Relaxed crystal structures

Sr2Cu2ThSe5 (C2/m), relaxed in r2SCAN+rVV10:
{"group": "C2/m", "cell": {"a": 13.58, "b": 4.166, "c": 9.641, "beta": 115.27}, "sites": [["Sr", "4i", 0.1703, 0, 0.687], ["Cu", "4i", 0.444, 0, 0.7086], ["Th", "2a", 0, 0, 0], ["Se", "2d", 0, 0.5, 0.5], ["Se", "4i", 0.159, 0, 0.3173], ["Se", "4i", 0.3769, 0, 0.0724]]}

Sr3ThSe7 (Imm2), relaxed in r2SCAN+rVV10:
{"group": "Imm2", "cell": {"a": 5.718, "b": 12.033, "c": 9.232}, "sites": [["Sr", "2a", 0, 0, 0], ["Sr", "4d", 0, 0.2625, 0.2898], ["Th", "2b", 0, 0.5, 0.9027], ["Se", "2a", 0, 0, 0.3385], ["Se", "4c", 0.2913, 0, 0.7041], ["Se", "4d", 0, 0.26, 0.9461], ["Se", "4d", 0, 0.4013, 0.5995]]}

Th2Se5 (Pbcn), relaxed in r2SCAN+rVV10:
{"group": "Pbcn", "cell": {"a": 7.995, "b": 10.676, "c": 8.005}, "sites": [["Th", "8d", 0.2612, 0.1467, -0.012], ["Se", "4c", 0, 0.7496, 0.25], ["Se", "8d", 0.1104, 0.1021, 0.3601], ["Se", "8d", 0.132, 0.3929, 0.117]]}

Th2Se5 (Pbcn), relaxed in r2SCANh:
{"group": "Pbcn", "cell": {"a": 8.019, "b": 10.695, "c": 8.042}, "sites": [["Th", "8d", 0.2634, 0.1472, -0.0149], ["Se", "4c", 0, 0.7492, 0.25], ["Se", "8d", 0.1084, 0.1017, 0.3585], ["Se", "8d", 0.1335, 0.3924, 0.1154]]}

Cu2Se3 (Fdd2), relaxed in r2SCAN+rVV10:
{"group": "Fdd2", "cell": {"a": 11.166, "b": 17.884, "c": 4.073}, "sites": [["Cu", "16b", 0.1104, 0.1974, 0], ["Se", "8a", 0, 0, 0.1092], ["Se", "16b", 0.055, 0.326, 0.1677]]}

SrCu3Se3 (R-3), relaxed in r2SCAN+rVV10:
{"group": "R-3", "cell": {"a": 6.93, "c": 21.465}, "sites": [["Sr", "6c", 0, 0, 0.1665], ["Cu", "18f", 0.0017, 0.3443, 0.6267], ["Se", "18f", 0.0008, 0.3248, 0.4089]]}

SrSe (Fm-3m), relaxed in r2SCAN+rVV10:
{"group": "Fm-3m", "cell": {"a": 6.243}, "sites": [["Sr", "4a", 0, 0, 0], ["Se", "4b", 0.5, 0.5, 0.5]]}
